Relaxed structures: SrIr2Si2

Films of SrIr2Si2 with (100) faces were cut to different thicknesses. Each has the bulk's composition, and bare surfaces. Indices refer to the conventional cell of the ordered crystal (I4/mmm). The in-plane lattice was held at the bulk's, and all atoms relaxed.

SrIr2Si2 (I4/mmm), relaxed in r2SCAN+SOC:
{"group": "I4/mmm", "cell": {"a": 4.127, "c": 10.453}, "sites": [["Ir", "4d", 0, 0.5, 0.25], ["Si", "4e", 0, 0, 0.3667], ["Sr", "2a", 0, 0, 0]]}

The (100) surface of SrIr2Si2 (I4/mmm), 4.1 Å film, relaxed in r2SCAN:
10
Lattice="4.1288 0 0 0 10.4708 0 0 0 15.0536" pbc="T T F"
Sr 2.064 5.235 6.39
Si 2.064 1.415 6.452
Si 2.064 9.056 6.452
Ir 0 2.433 6.64
Ir 0 8.037 6.64
Ir 2.064 2.802 8.413
Ir 2.064 7.669 8.413
Si 0 3.82 8.601
Si 0 6.651 8.601
Sr 0 0 8.663

The (100) surface of SrIr2Si2 (I4/mmm), 4.1 Å film, relaxed in PBEsol:
10
Lattice="4.1071 0 0 0 10.314 0 0 0 15.0536" pbc="T T F"
Sr 2.054 5.157 6.39
Si 2.054 1.329 6.471
Si 2.054 8.985 6.471
Ir 0 2.382 6.649
Ir 0 7.932 6.649
Ir 2.054 2.775 8.405
Ir 2.054 7.539 8.405
Si 0 3.828 8.582
Si 0 6.485 8.582
Sr 0 0 8.664

The (100) surface of SrIr2Si2 (I4/mmm), 8.2 Å film, relaxed in r2SCAN:
20
Lattice="4.1288 0 0 0 10.4708 0 0 0 19.1608" pbc="T T F"
Sr 2.064 5.235 6.066
Si 2.064 1.994 6.248
Si 2.064 8.477 6.248
Ir 0 2.818 6.707
Ir 0 7.652 6.707
Sr 0 0 8.067
Ir 2.064 2.795 8.603
Ir 2.064 7.676 8.603
Si 0 3.974 8.746
Si 0 6.497 8.746
Si 2.064 1.262 10.415
Si 2.064 9.209 10.415
Ir 0 2.441 10.557
Ir 0 8.03 10.557
Sr 2.064 5.235 11.093
Ir 2.064 2.417 12.454
Ir 2.064 8.054 12.454
Si 0 3.242 12.913
Si 0 7.229 12.913
Sr 0 0 13.095

The (100) surface of SrIr2Si2 (I4/mmm), 8.2 Å film, relaxed in PBEsol:
20
Lattice="4.1071 0 0 0 10.314 0 0 0 19.1608" pbc="T T F"
Sr 2.054 5.157 6.127
Si 2.054 1.85 6.264
Si 2.054 8.464 6.264
Ir 0 2.737 6.698
Ir 0 7.577 6.698
Sr 0 0 8.146
Ir 2.054 2.728 8.595
Ir 2.054 7.586 8.595
Si 0 3.917 8.722
Si 0 6.397 8.722
Si 2.054 1.24 10.439
Si 2.054 9.074 10.439
Ir 0 2.429 10.566
Ir 0 7.885 10.566
Sr 2.054 5.157 11.015
Ir 2.054 2.42 12.463
Ir 2.054 7.894 12.463
Si 0 3.307 12.897
Si 0 7.007 12.897
Sr 0 0 13.033

The (100) surface of SrIr2Si2 (I4/mmm), 12.3 Å film, relaxed in r2SCAN:
30
Lattice="4.1288 0 0 0 10.4708 0 0 0 23.268" pbc="T T F"
Sr 2.064 5.235 6.047
Si 2.064 1.873 6.231
Si 2.064 8.597 6.231
Ir 0 2.744 6.635
Ir 0 7.727 6.635
Sr 0 0 8.203
Ir 2.064 2.777 8.564
Si 0 3.969 8.612
Si 0 6.502 8.612
Ir 2.064 7.693 8.564
Si 2.064 1.462 10.529
Si 2.064 9.009 10.529
Ir 0 2.647 10.609
Ir 0 7.824 10.609
Sr 2.064 5.235 10.717
Sr 0 0 12.551
Ir 2.064 2.588 12.659
Si 0 3.774 12.739
Si 0 6.697 12.739
Ir 2.064 7.882 12.659
Si 2.064 1.266 14.656
Ir 0 2.458 14.704
Ir 0 8.013 14.704
Si 2.064 9.205 14.656
Sr 2.064 5.235 15.065
Ir 2.064 2.491 16.633
Ir 2.064 7.98 16.633
Si 0 3.362 17.037
Si 0 7.109 17.037
Sr 0 0 17.221

The (100) surface of SrIr2Si2 (I4/mmm), 12.3 Å film, relaxed in PBEsol:
30
Lattice="4.1071 0 0 0 10.314 0 0 0 23.268" pbc="T T F"
Sr 2.054 5.157 6.211
Si 2.054 1.542 6.345
Si 2.054 8.772 6.345
Ir 0 2.572 6.656
Ir 0 7.742 6.656
Sr 0 0 8.375
Ir 2.054 2.668 8.579
Si 0 3.88 8.589
Si 0 6.433 8.589
Ir 2.054 7.646 8.579
Si 2.054 1.375 10.57
Ir 0 2.589 10.611
Ir 0 7.725 10.611
Si 2.054 8.939 10.57
Sr 2.054 5.157 10.667
Sr 0 0 12.601
Ir 2.054 2.568 12.657
Si 0 3.782 12.698
Si 0 6.532 12.698
Ir 2.054 7.746 12.657
Si 2.054 1.276 14.679
Ir 0 2.489 14.689
Ir 0 7.825 14.689
Si 2.054 9.037 14.679
Sr 2.054 5.157 14.893
Ir 2.054 2.585 16.612
Ir 2.054 7.729 16.612
Si 0 3.615 16.923
Si 0 6.699 16.923
Sr 0 0 17.057

The (100) surface of SrIr2Si2 (I4/mmm), 16.4 Å film, relaxed in r2SCAN:
40
Lattice="4.1288 0 0 0 10.4708 0 0 0 27.3752" pbc="T T F"
Sr 2.064 5.235 6.06
Si 2.064 1.864 6.218
Si 2.064 8.607 6.218
Ir 0 2.737 6.624
Ir 0 7.734 6.624
Sr 0 0 8.179
Ir 2.064 2.751 8.562
Si 0 3.944 8.607
Si 0 6.526 8.607
Ir 2.064 7.72 8.562
Si 2.064 1.406 10.532
Si 2.064 9.064 10.532
Ir 0 2.604 10.594
Ir 0 7.866 10.594
Sr 2.064 5.235 10.652
Sr 0 0 12.639
Ir 2.064 2.598 12.647
Ir 2.064 7.873 12.647
Si 0 3.804 12.654
Si 0 6.667 12.654
Si 2.064 1.431 14.721
Ir 0 2.638 14.728
Sr 2.064 5.235 14.736
Ir 0 7.833 14.728
Si 2.064 9.04 14.721
Sr 0 0 16.723
Ir 2.064 2.631 16.781
Si 0 3.829 16.843
Si 0 6.642 16.843
Ir 2.064 7.84 16.781
Si 2.064 1.291 18.768
Ir 0 2.484 18.814
Ir 0 7.986 18.814
Si 2.064 9.18 18.768
Sr 2.064 5.235 19.196
Ir 2.064 2.498 20.751
Ir 2.064 7.973 20.751
Si 0 3.372 21.157
Si 0 7.099 21.157
Sr 0 0 21.315

The (100) surface of SrIr2Si2 (I4/mmm), 16.4 Å film, relaxed in PBEsol:
40
Lattice="4.1071 0 0 0 10.314 0 0 0 27.3752" pbc="T T F"
Sr 2.054 5.157 6.229
Si 2.054 1.517 6.352
Si 2.054 8.797 6.352
Ir 0 2.559 6.658
Ir 0 7.755 6.658
Sr 0 0 8.379
Ir 2.054 2.654 8.585
Si 0 3.871 8.59
Si 0 6.443 8.59
Ir 2.054 7.66 8.585
Si 2.054 1.349 10.58
Ir 0 2.574 10.611
Sr 2.054 5.157 10.637
Ir 0 7.74 10.611
Si 2.054 8.965 10.58
Sr 0 0 12.653
Ir 2.054 2.57 12.659
Si 0 3.799 12.66
Si 0 6.515 12.66
Ir 2.054 7.744 12.659
Si 2.054 1.358 14.716
Ir 0 2.587 14.716
Sr 2.054 5.157 14.723
Ir 0 7.727 14.716
Si 2.054 8.956 14.716
Sr 0 0 16.738
Ir 2.054 2.583 16.765
Si 0 3.808 16.795
Si 0 6.506 16.795
Ir 2.054 7.731 16.765
Si 2.054 1.286 18.786
Ir 0 2.503 18.79
Ir 0 7.811 18.79
Si 2.054 9.028 18.786
Sr 2.054 5.157 18.996
Ir 2.054 2.598 20.717
Ir 2.054 7.716 20.717
Si 0 3.64 21.023
Si 0 6.674 21.023
Sr 0 0 21.146

The (100) surface of SrIr2Si2 (I4/mmm), 16.4 Å film, relaxed in r2SCAN+SOC:
40
Lattice="4.1276 0 0 0 10.4531 0 0 0 27.3752" pbc="T T F"
Sr 2.064 5.227 6.071
Si 2.064 1.848 6.228
Si 2.064 8.605 6.228
Ir 0 2.727 6.631
Ir 0 7.726 6.631
Sr 0 0 8.197
Ir 2.064 2.738 8.565
Si 0 3.942 8.61
Si 0 6.512 8.61
Ir 2.064 7.715 8.565
Si 2.064 1.396 10.537
Si 2.064 9.057 10.537
Ir 0 2.599 10.597
Ir 0 7.854 10.597
Sr 2.064 5.227 10.652
Sr 0 0 12.642
Ir 2.064 2.593 12.648
Ir 2.064 7.86 12.648
Si 0 3.805 12.654
Si 0 6.648 12.654
Si 2.064 1.421 14.721
Ir 0 2.633 14.727
Sr 2.064 5.227 14.733
Ir 0 7.82 14.727
Si 2.064 9.032 14.721
Sr 0 0 16.723
Ir 2.064 2.628 16.778
Si 0 3.831 16.838
Si 0 6.622 16.838
Ir 2.064 7.825 16.778
Si 2.064 1.285 18.765
Ir 0 2.489 18.81
Ir 0 7.965 18.81
Si 2.064 9.168 18.765
Sr 2.064 5.227 19.178
Ir 2.064 2.5 20.744
Ir 2.064 7.953 20.744
Si 0 3.378 21.147
Si 0 7.075 21.147
Sr 0 0 21.304
